Relaxed crystal structures

ScWAs3 (I4/mmm), relaxed in r2SCAN+rVV10:
{"group": "I4/mmm", "cell": {"a": 3.771, "c": 29.64}, "sites": [["Sc", "4e", 0, 0, 0.0958], ["W", "4d", 0, 0.5, 0.25], ["As", "2a", 0, 0, 0], ["As", "2b", 0, 0, 0.5], ["As", "4e", 0, 0, 0.1896], ["As", "4e", 0, 0, 0.4061]]}

ScWAs3 (Cmc21), relaxed in r2SCAN+rVV10:
{"group": "Cmc2_1", "cell": {"a": 3.507, "b": 19.546, "c": 5.33}, "sites": [["W", "4a", 0, 0.0524, 0], ["As", "4a", 0, 0.4594, 0.1305], ["As", "4a", 0, 0.6146, 0.2779], ["As", "4a", 0, 0.1793, 0.8081], ["Sc", "4a", 0, 0.2172, 0.3021]]}

ScWAs3 (Pbcm), relaxed in r2SCAN+rVV10:
{"group": "Pbcm", "cell": {"a": 11.468, "b": 5.856, "c": 5.429}, "sites": [["Sc", "4d", 0.3199, 0.0193, 0.25], ["W", "4c", 0.8903, 0.25, 0], ["As", "4d", 0.074, 0.1171, 0.25], ["As", "4d", 0.2356, 0.4777, 0.25], ["As", "4c", 0.5061, 0.25, 0]]}

ScWAs3 (C2/m), relaxed in r2SCAN+rVV10:
{"group": "C2/m", "cell": {"a": 16.522, "b": 3.353, "c": 10.944, "beta": 138.26}, "sites": [["W", "4i", 0.3515, 0, 0.1315], ["Sc", "4i", 0.225, 0.5, 0.3235], ["As", "4i", 0.1511, 0, 0.0441], ["As", "4i", 0.3992, 0.5, 0.3563], ["As", "4i", 0.4044, 0, 0.6178]]}

W2As3 (C2/m), no spin, relaxed in r2SCAN+rVV10:
{"group": "C2/m", "cell": {"a": 16.051, "b": 3.254, "c": 9.925, "beta": 134.45}, "sites": [["W", "4i", 0.3463, 0, 0.111], ["W", "4i", 0.2673, 0.5, 0.4094], ["As", "4i", 0.1717, 0, 0.1058], ["As", "4i", 0.4009, 0.5, 0.3607], ["As", "4i", 0.4203, 0, 0.665]]}

ScWAs3 (Pmn21), relaxed in r2SCAN+rVV10:
{"group": "Pmn2_1", "cell": {"a": 3.459, "b": 78.866, "c": 5.325}, "sites": [["W", "2a", 0, 0.0501, -0.0017], ["W", "2a", 0, 0.023, 0.4982], ["As", "2a", 0.5, 0.0268, 0.1274], ["As", "2a", 0.5, 0.0462, 0.6275], ["As", "2a", 0.5, 0.0662, 0.286], ["As", "2a", 0.5, 0.0069, 0.7859], ["W", "2a", 0.5, 0.1232, -0.0017], ["W", "2a", 0.5, 0.0961, 0.4983], ["As", "2a", 0, 0.0999, 0.1275], ["As", "2a", 0, 0.1193, 0.6274], ["As", "2a", 0, 0.1393, 0.2858], ["As", "2a", 0, 0.0799, 0.786], ["W", "2a", 0, 0.1963, -0.0011], ["W", "2a", 0, 0.1692, 0.4983], ["As", "2a", 0.5, 0.173, 0.1274], ["As", "2a", 0.5, 0.1924, 0.6277], ["As", "2a", 0.5, 0.2124, 0.2863], ["As", "2a", 0.5, 0.153, 0.7858], ["W", "2a", 0.5, 0.2693, 0], ["W", "2a", 0.5, 0.2423, 0.4996], ["As", "2a", 0, 0.2459, 0.1264], ["As", "2a", 0, 0.2656, 0.6337], ["As", "2a", 0, 0.2838, 0.2832], ["As", "2a", 0, 0.226, 0.7848], ["Sc", "2a", 0.5, 0.309, 0.3098], ["As", "2a", 0.5, 0.3025, 0.812], ["As", "2a", 0, 0.3333, 0.3245], ["Sc", "2a", 0, 0.3309, 0.8237], ["Sc", "2a", 0.5, 0.3585, 0.3238], ["As", "2a", 0.5, 0.3571, 0.824], ["As", "2a", 0, 0.384, 0.325], ["Sc", "2a", 0, 0.3833, 0.825], ["Sc", "2a", 0.5, 0.4096, 0.3247], ["As", "2a", 0.5, 0.4093, 0.8247], ["As", "2a", 0, 0.4354, 0.3249], ["Sc", "2a", 0, 0.4352, 0.825], ["Sc", "2a", 0.5, 0.4612, 0.3248], ["As", "2a", 0.5, 0.4612, 0.8248], ["As", "2a", 0, 0.4871, 0.3249], ["Sc", "2a", 0, 0.487, 0.8248]]}

ScWAs3 (P-1), relaxed in r2SCAN+rVV10:
{"group": "P-1", "cell": {"a": 7.637, "b": 6.691, "c": 29.155, "alpha": 96.19, "beta": 94.25, "gamma": 90}, "sites": [["W", "2i", 0.1243, 0.0199, 0.0422], ["W", "2i", 0.1248, 0.5199, 0.0422], ["As", "2i", 0.843, 0.2621, 0.0258], ["As", "2i", 0.8433, 0.7619, 0.0257], ["As", "2i", 0.4586, 0.0188, 0.0396], ["As", "2i", 0.4588, 0.5184, 0.0395], ["W", "2i", 0.6262, 0.294, 0.0936], ["W", "2i", 0.6271, 0.794, 0.0934], ["As", "2i", 0.9011, 0.0515, 0.1093], ["As", "2i", 0.9037, 0.5513, 0.1096], ["As", "2i", 0.2882, 0.2959, 0.0987], ["As", "2i", 0.2888, 0.7968, 0.0984], ["W", "2i", 0.8654, 0.3335, 0.1784], ["W", "2i", 0.8648, 0.8339, 0.1787], ["As", "2i", 0.5971, 0.0769, 0.164], ["As", "2i", 0.5983, 0.577, 0.1629], ["As", "2i", 0.199, 0.3325, 0.1781], ["As", "2i", 0.1981, 0.834, 0.1777], ["W", "2i", 0.3765, 0.1036, 0.2301], ["W", "2i", 0.3837, 0.6094, 0.2282], ["As", "2i", 0.655, 0.3648, 0.2493], ["As", "2i", 0.6592, 0.8691, 0.2502], ["As", "2i", 1.0078, 0.1136, 0.2416], ["As", "2i", 1.0048, 0.6144, 0.2405], ["As", "2i", 0.3045, 0.3957, 0.2882], ["As", "2i", 0.3023, 0.8757, 0.29], ["Sc", "2i", 0.0912, 0.6738, 0.3379], ["Sc", "2i", 0.3343, 0.1771, 0.3523], ["Sc", "2i", 0.572, 0.6644, 0.3313], ["Sc", "2i", 0.8141, 0.1707, 0.3297], ["As", "2i", 0.0752, 0.0316, 0.3902], ["As", "2i", 0.3495, 0.5488, 0.3953], ["As", "2i", 0.6075, 0.0249, 0.3902], ["As", "2i", 0.8422, 0.5235, 0.3847], ["Sc", "2i", 0.1059, 0.3949, 0.4457], ["Sc", "2i", 0.3597, 0.8968, 0.4479], ["Sc", "2i", 0.6147, 0.3906, 0.4454], ["Sc", "2i", 0.8591, 0.8833, 0.4461], ["As", "2i", 0.3751, 0.2545, 0.4998], ["As", "2i", 0.8757, 0.2482, 0.4995]]}

ScWAs3 (C2/m), relaxed in r2SCAN+rVV10:
{"group": "C2/m", "cell": {"a": 21.138, "b": 3.508, "c": 8.886, "beta": 144.83}, "sites": [["W", "4i", 0.3051, 0, -0.0004], ["Sc", "4i", 0.1057, 0, 0.3334], ["As", "4i", 0.1661, 0.5, 0.6623], ["As", "4i", 0.4616, 0.5, 0.2989], ["As", "4i", 0.3741, 0, 0.8591]]}

W2As3 (C2/m), no spin, relaxed in r2SCAN+rVV10:
{"group": "C2/m", "cell": {"a": 18.013, "b": 3.314, "c": 8.512, "beta": 136.3}, "sites": [["W", "4i", 0.33, 0, 0.0254], ["W", "4i", 0.1811, 0, 0.4809], ["As", "4i", 0.1894, 0.5, 0.7207], ["As", "4i", 0.4845, 0.5, 0.3192], ["As", "4i", 0.3915, 0, 0.8272]]}

WAs2 (Cmc21), no spin, relaxed in r2SCAN+rVV10:
{"group": "Cmc2_1", "cell": {"a": 3.285, "b": 11.704, "c": 5.291}, "sites": [["W", "4a", 0, 0.0942, 0], ["As", "4a", 0, 0.4336, 0.1249], ["As", "4a", 0, 0.2958, 0.7906]]}

ScWAs3 (P1), relaxed in r2SCAN+rVV10:
{"group": "P1", "cell": {"a": 7.652, "b": 6.632, "c": 29.405, "alpha": 89.46, "beta": 91.67, "gamma": 90.18}, "sites": [["W", "1a", 0.108, 0, 0.0416], ["W", "1a", 0.1078, 0.5019, 0.0415], ["As", "1a", 0.831, 0.2517, 0.0252], ["As", "1a", 0.8313, 0.7521, 0.0252], ["As", "1a", 0.4433, 0.0008, 0.0387], ["As", "1a", 0.443, 0.5025, 0.0385], ["W", "1a", 0.6022, 0.2516, 0.0912], ["W", "1a", 0.6039, 0.7487, 0.0912], ["As", "1a", 0.877, -0.0016, 0.1085], ["As", "1a", 0.8762, 0.4986, 0.1081], ["As", "1a", 0.2625, 0.2497, 0.0964], ["As", "1a", 0.2628, 0.7482, 0.0972], ["W", "1a", 0.8258, 0.2452, 0.1749], ["W", "1a", 0.8251, 0.7434, 0.176], ["As", "1a", 0.5561, -0.001, 0.1606], ["As", "1a", 0.5573, 0.4934, 0.1613], ["As", "1a", 0.1624, 0.2497, 0.1751], ["As", "1a", 0.1638, 0.7441, 0.1768], ["W", "1a", 0.3232, 0.0036, 0.2238], ["W", "1a", 0.332, 0.4883, 0.2262], ["As", "1a", 0.5884, 0.2404, 0.2411], ["As", "1a", 0.584, 0.7541, 0.2402], ["As", "1a", 0.968, -0.0065, 0.2352], ["As", "1a", 0.9796, 0.487, 0.2364], ["W", "1a", 0.8753, 0.0054, 0.958], ["W", "1a", 0.8758, 0.5043, 0.9581], ["As", "1a", 0.1518, 0.2537, 0.9741], ["As", "1a", 0.1519, 0.7539, 0.9736], ["As", "1a", 0.5401, 0.005, 0.9608], ["As", "1a", 0.5409, 0.5044, 0.9607], ["W", "1a", 0.3805, 0.2572, 0.9077], ["W", "1a", 0.3829, 0.7561, 0.9075], ["As", "1a", 0.1043, 0.009, 0.8902], ["As", "1a", 0.1058, 0.5039, 0.8902], ["As", "1a", 0.7203, 0.2576, 0.9025], ["As", "1a", 0.7205, 0.7562, 0.9029], ["W", "1a", 0.1541, 0.2577, 0.822], ["W", "1a", 0.1556, 0.7605, 0.8244], ["As", "1a", 0.4296, 0.0127, 0.8399], ["As", "1a", 0.4287, 0.509, 0.839], ["As", "1a", 0.8203, 0.2598, 0.8237], ["As", "1a", 0.8249, 0.7578, 0.8258], ["W", "1a", 0.6588, 0.0013, 0.7767], ["W", "1a", 0.6606, 0.5189, 0.7749], ["As", "1a", 0.4195, 0.2616, 0.7561], ["As", "1a", 0.3955, 0.7652, 0.7643], ["As", "1a", 0.002, 0.0127, 0.7605], ["As", "1a", 0.0158, 0.507, 0.7621], ["As", "1a", 0.3115, 1.0251, 0.309], ["As", "1a", 0.7626, 0.9291, 0.3014], ["As", "1a", 0.3515, 0.4229, 0.3114], ["As", "1a", 0.8879, 0.4345, 0.3146], ["Sc", "1a", 0.1358, 0.2578, 0.3708], ["Sc", "1a", 0.6362, 0.2342, 0.3578], ["Sc", "1a", 0.3974, 0.742, 0.3721], ["Sc", "1a", 0.8977, 0.737, 0.3733], ["As", "1a", 0.1545, 0.5814, 0.4237], ["As", "1a", 0.6507, 0.5695, 0.4204], ["As", "1a", 0.4021, 0.0811, 0.4216], ["As", "1a", 0.8933, 0.0815, 0.4201], ["Sc", "1a", 0.1556, 0.9154, 0.4759], ["Sc", "1a", 0.6548, 0.9081, 0.4753], ["Sc", "1a", 0.4093, 0.4065, 0.4765], ["Sc", "1a", 0.9044, 0.4087, 0.4765], ["As", "1a", 0.1625, 0.244, 0.5295], ["As", "1a", 0.6633, 0.2386, 0.5296], ["As", "1a", 0.4108, 0.7398, 0.5291], ["As", "1a", 0.9122, 0.743, 0.5295], ["Sc", "1a", 0.1653, 0.5751, 0.5835], ["Sc", "1a", 0.6684, 0.5731, 0.5821], ["Sc", "1a", 0.4141, 0.0679, 0.5825], ["Sc", "1a", 0.9229, 0.0762, 0.5833], ["As", "1a", 0.1742, 0.8999, 0.6413], ["As", "1a", 0.6804, 0.9152, 0.6352], ["As", "1a", 0.4173, 0.3937, 0.6353], ["As", "1a", 0.9218, 0.4071, 0.6385], ["Sc", "1a", 0.1691, 0.238, 0.6918], ["Sc", "1a", 0.6742, 0.248, 0.6902], ["Sc", "1a", 0.4559, 0.721, 0.6821], ["Sc", "1a", 0.9084, 0.7391, 0.6932]]}

ScWAs3 (Pnma), relaxed in r2SCAN+rVV10:
{"group": "Pnma", "cell": {"a": 8.022, "b": 3.436, "c": 13.2}, "sites": [["W", "4c", 0.1242, 0.25, 0.041], ["Sc", "4c", 0.3928, 0.25, 0.8335], ["As", "4c", 0.3211, 0.25, 0.2026], ["As", "4c", 0.1413, 0.25, 0.5009], ["As", "4c", 0.0399, 0.25, 0.8591]]}

ScWAs3 (Cm), relaxed in r2SCAN+rVV10:
{"group": "Cm", "cell": {"a": 13.228, "b": 3.518, "c": 59.511, "beta": 84.32}, "sites": [["W", "2a", 0.099, 0, 0.0084], ["W", "2a", 0.9066, 0, 0.9898], ["As", "2a", 0.9517, 0.5, 0.0214], ["As", "2a", 0.0553, 0.5, 0.976], ["As", "2a", 0.2376, 0.5, 0.0147], ["As", "2a", 0.7706, 0.5, 0.977], ["W", "2a", 0.1093, 0.5, 0.0826], ["W", "2a", 0.9103, 0.5, 0.0662], ["As", "2a", 0.9566, 0, 0.0969], ["As", "2a", 0.0628, 0, 0.052], ["As", "2a", 0.2437, 0, 0.092], ["As", "2a", 0.7754, 0, 0.0553], ["W", "2a", 0.1144, 0, 0.1578], ["W", "2a", 0.9153, 0, 0.1416], ["As", "2a", 0.9623, 0.5, 0.1722], ["As", "2a", 0.0674, 0.5, 0.1272], ["As", "2a", 0.2486, 0.5, 0.1677], ["As", "2a", 0.7811, 0.5, 0.1314], ["W", "2a", 0.1198, 0.5, 0.2331], ["W", "2a", 0.9207, 0.5, 0.2171], ["As", "2a", 0.9675, 0, 0.2476], ["As", "2a", 0.0731, 0, 0.2026], ["As", "2a", 0.2539, 0, 0.2432], ["As", "2a", 0.7866, 0, 0.207], ["W", "2a", 0.1255, 0, 0.3086], ["W", "2a", 0.9264, 0, 0.2924], ["As", "2a", 0.9736, 0.5, 0.323], ["As", "2a", 0.0781, 0.5, 0.278], ["As", "2a", 0.2597, 0.5, 0.3187], ["As", "2a", 0.7923, 0.5, 0.2824], ["W", "2a", 0.1307, 0.5, 0.3838], ["W", "2a", 0.9312, 0.5, 0.368], ["As", "2a", 0.9774, 0, 0.3983], ["As", "2a", 0.0846, 0, 0.3534], ["As", "2a", 0.2647, 0, 0.3944], ["As", "2a", 0.7973, 0, 0.3579], ["W", "2a", 0.1352, 0, 0.4597], ["W", "2a", 0.9368, 0, 0.4426], ["As", "2a", 0.9858, 0.5, 0.4733], ["As", "2a", 0.0879, 0.5, 0.4287], ["As", "2a", 0.2711, 0.5, 0.4716], ["As", "2a", 0.802, 0.5, 0.434], ["W", "2a", 0.9487, 0.5, 0.5169], ["As", "2a", 0.0946, 0, 0.504], ["As", "2a", 0.8108, 0, 0.5124], ["Sc", "2a", 0.1356, 0.5, 0.5381], ["As", "2a", 0.9756, 0, 0.5491], ["Sc", "2a", 0.8373, 0.5, 0.5678], ["As", "2a", 0.6949, 0, 0.5794], ["Sc", "2a", 0.5503, 0.5, 0.5935], ["As", "2a", 0.4074, 0, 0.6078], ["Sc", "2a", 0.2627, 0.5, 0.6223], ["As", "2a", 0.1183, 0, 0.6353], ["Sc", "2a", 0.975, 0.5, 0.6499], ["As", "2a", 0.8307, 0, 0.6638], ["Sc", "2a", 0.686, 0.5, 0.6778], ["As", "2a", 0.5422, 0, 0.6919], ["Sc", "2a", 0.3978, 0.5, 0.706], ["As", "2a", 0.2536, 0, 0.72], ["Sc", "2a", 0.1093, 0.5, 0.7341], ["As", "2a", 0.9651, 0, 0.7482], ["Sc", "2a", 0.8207, 0.5, 0.7621], ["As", "2a", 0.6765, 0, 0.7764], ["Sc", "2a", 0.5322, 0.5, 0.7904], ["As", "2a", 0.3879, 0, 0.8045], ["Sc", "2a", 0.2436, 0.5, 0.8185], ["As", "2a", 0.0995, 0, 0.8328], ["Sc", "2a", 0.9545, 0.5, 0.8467], ["As", "2a", 0.8108, 0, 0.861], ["Sc", "2a", 0.6669, 0.5, 0.875], ["As", "2a", 0.5209, 0, 0.8888], ["Sc", "2a", 0.3757, 0.5, 0.9036], ["As", "2a", 0.2365, 0, 0.9185], ["Sc", "2a", 0.0942, 0.5, 0.9291], ["As", "2a", 0.9448, 0, 0.9464]]}

ScWAs3 (Cm), relaxed in r2SCAN+rVV10:
{"group": "Cm", "cell": {"a": 13.326, "b": 3.497, "c": 58.787, "beta": 91.18}, "sites": [["Sc", "2a", 0.108, 0.5, 0.0085], ["W", "2a", 0.8993, 0.5, 0.9896], ["As", "2a", 0.9591, 0, 0.022], ["As", "2a", 0.0362, 0, 0.9752], ["As", "2a", 0.2562, 0, 0.0181], ["As", "2a", 0.7607, 0, 0.9801], ["W", "2a", 0.1547, 0, 0.0859], ["W", "2a", 0.8489, 0, 0.9129], ["W", "2a", 0.9475, 0, 0.0681], ["W", "2a", 0.0565, 0, 0.9297], ["As", "2a", 0.0124, 0.5, 0.0997], ["As", "2a", 0.9932, 0.5, 0.8987], ["As", "2a", 0.0916, 0.5, 0.0548], ["As", "2a", 0.917, 0.5, 0.9442], ["As", "2a", 0.2961, 0.5, 0.0948], ["As", "2a", 0.7096, 0.5, 0.9034], ["As", "2a", 0.808, 0.5, 0.0577], ["As", "2a", 0.1992, 0.5, 0.9404], ["W", "2a", 0.2004, 0.5, 0.1608], ["W", "2a", 0.8035, 0.5, 0.8376], ["W", "2a", 0.9916, 0.5, 0.1451], ["W", "2a", 0.0121, 0.5, 0.8535], ["As", "2a", 0.0539, 0, 0.1755], ["As", "2a", 0.9495, 0, 0.823], ["As", "2a", 0.138, 0, 0.1304], ["As", "2a", 0.8657, 0, 0.8682], ["As", "2a", 0.3397, 0, 0.1715], ["As", "2a", 0.6641, 0, 0.8269], ["As", "2a", 0.8528, 0, 0.1346], ["As", "2a", 0.1512, 0, 0.8637], ["W", "2a", 0.2447, 0, 0.2373], ["W", "2a", 0.7588, 0, 0.7612], ["W", "2a", 0.0367, 0, 0.2202], ["W", "2a", 0.9668, 0, 0.7783], ["As", "2a", 0.1024, 0.5, 0.2509], ["As", "2a", 0.9012, 0.5, 0.7475], ["As", "2a", 0.1803, 0.5, 0.206], ["As", "2a", 0.8231, 0.5, 0.7924], ["As", "2a", 0.3867, 0.5, 0.2494], ["As", "2a", 0.6167, 0.5, 0.749], ["As", "2a", 0.8972, 0.5, 0.2114], ["As", "2a", 0.1063, 0.5, 0.787], ["W", "2a", 0.0888, 0.5, 0.2949], ["W", "2a", 0.9147, 0.5, 0.7036], ["As", "2a", 0.227, 0, 0.2818], ["As", "2a", 0.7765, 0, 0.7167], ["As", "2a", 0.9483, 0, 0.2907], ["As", "2a", 0.0552, 0, 0.7078], ["Sc", "2a", 0.2863, 0.5, 0.3162], ["Sc", "2a", 0.7173, 0.5, 0.6823], ["As", "2a", 0.1326, 0, 0.3273], ["As", "2a", 0.8709, 0, 0.6711], ["Sc", "2a", 0.0037, 0.5, 0.3459], ["Sc", "2a", 0.9999, 0.5, 0.6526], ["As", "2a", 0.8678, 0, 0.3577], ["As", "2a", 0.1357, 0, 0.6408], ["Sc", "2a", 0.7306, 0.5, 0.3719], ["Sc", "2a", 0.2729, 0.5, 0.6266], ["As", "2a", 0.5954, 0, 0.3862], ["As", "2a", 0.4082, 0, 0.6123], ["Sc", "2a", 0.4585, 0.5, 0.4008], ["Sc", "2a", 0.5451, 0.5, 0.5976], ["As", "2a", 0.3212, 0, 0.414], ["As", "2a", 0.6823, 0, 0.5845], ["Sc", "2a", 0.1856, 0.5, 0.4286], ["Sc", "2a", 0.8179, 0.5, 0.5698], ["As", "2a", 0.0487, 0, 0.4426], ["As", "2a", 0.9548, 0, 0.5558], ["Sc", "2a", 0.9116, 0.5, 0.4568], ["Sc", "2a", 0.0919, 0.5, 0.5417], ["As", "2a", 0.7752, 0, 0.4709], ["As", "2a", 0.2283, 0, 0.5275], ["Sc", "2a", 0.6384, 0.5, 0.4851], ["Sc", "2a", 0.3651, 0.5, 0.5133], ["As", "2a", 0.5018, 0, 0.4992]]}

ScWAs3 (P21/m), relaxed in r2SCAN+rVV10:
{"group": "P2_1/m", "cell": {"a": 8.256, "b": 3.511, "c": 51.381, "beta": 87.79}, "sites": [["W", "2e", 0.3283, 0.25, 0.0281], ["W", "2e", 0.9871, 0.25, 0.0407], ["As", "2e", 0.1767, 0.75, 0.0625], ["As", "2e", 0.1383, 0.75, 0.0064], ["As", "2e", 0.553, 0.75, 0.0188], ["As", "2e", 0.7624, 0.75, 0.0502], ["W", "2e", 0.6441, 0.75, 0.0971], ["W", "2e", 0.3039, 0.75, 0.1093], ["As", "2e", 0.4945, 0.25, 0.1312], ["As", "2e", 0.454, 0.25, 0.0753], ["As", "2e", 0.8696, 0.25, 0.0877], ["As", "2e", 0.0794, 0.25, 0.119], ["W", "2e", 0.9587, 0.25, 0.1658], ["W", "2e", 0.623, 0.25, 0.179], ["As", "2e", 0.809, 0.75, 0.2012], ["As", "2e", 0.7698, 0.75, 0.1444], ["As", "2e", 0.187, 0.75, 0.1565], ["As", "2e", 0.3993, 0.75, 0.1871], ["W", "2e", 0.2701, 0.75, 0.2316], ["W", "2e", 0.9413, 0.75, 0.2488], ["As", "2e", 0.1604, 0.25, 0.2655], ["As", "2e", 0.0801, 0.25, 0.2121], ["As", "2e", 0.5072, 0.25, 0.2281], ["As", "2e", 0.7223, 0.25, 0.2602], ["Sc", "2e", 0.1764, 0.25, 0.317], ["Sc", "2e", 0.6602, 0.25, 0.3132], ["As", "2e", 0.4182, 0.75, 0.3129], ["As", "2e", 0.9207, 0.75, 0.307], ["As", "2e", 0.1536, 0.25, 0.3681], ["As", "2e", 0.6591, 0.25, 0.3665], ["Sc", "2e", 0.4084, 0.75, 0.3668], ["Sc", "2e", 0.9047, 0.75, 0.3663], ["Sc", "2e", 0.1434, 0.25, 0.4209], ["Sc", "2e", 0.6441, 0.25, 0.4202], ["As", "2e", 0.3941, 0.75, 0.4199], ["As", "2e", 0.8937, 0.75, 0.4197], ["As", "2e", 0.1312, 0.25, 0.4737], ["As", "2e", 0.6313, 0.25, 0.4733], ["Sc", "2e", 0.3814, 0.75, 0.4734], ["Sc", "2e", 0.8812, 0.75, 0.4732]]}

ScWAs3 (P21/m), relaxed in r2SCAN+rVV10:
{"group": "P2_1/m", "cell": {"a": 6.658, "b": 3.56, "c": 8.279, "beta": 112.91}, "sites": [["Sc", "2e", 0.1276, 0.25, 0.2834], ["W", "2e", 0.5607, 0.25, 0.1434], ["As", "2e", 0.1543, 0.25, 0.6625], ["As", "2e", 0.605, 0.25, 0.4629], ["As", "2e", 0.7452, 0.25, 0.9261]]}

ScReAs3 (P21/m), no spin, relaxed in r2SCAN+rVV10:
{"group": "P2_1/m", "cell": {"a": 6.509, "b": 3.742, "c": 7.998, "beta": 113}, "sites": [["Sc", "2e", 0.1208, 0.25, 0.2842], ["Re", "2e", 0.5507, 0.25, 0.1366], ["As", "2e", 0.1705, 0.25, 0.6707], ["As", "2e", 0.6066, 0.25, 0.4636], ["As", "2e", 0.7382, 0.25, 0.9233]]}

ScReAs3 (Pnma), no spin, relaxed in r2SCAN+rVV10:
{"group": "Pnma", "cell": {"a": 8.01, "b": 3.223, "c": 13.974}, "sites": [["Re", "4c", 0.1284, 0.25, 0.0324], ["Sc", "4c", 0.4113, 0.25, 0.8277], ["As", "4c", 0.2935, 0.25, 0.1971], ["As", "4c", 0.1348, 0.25, 0.4878], ["As", "4c", 0.0199, 0.25, 0.8642]]}
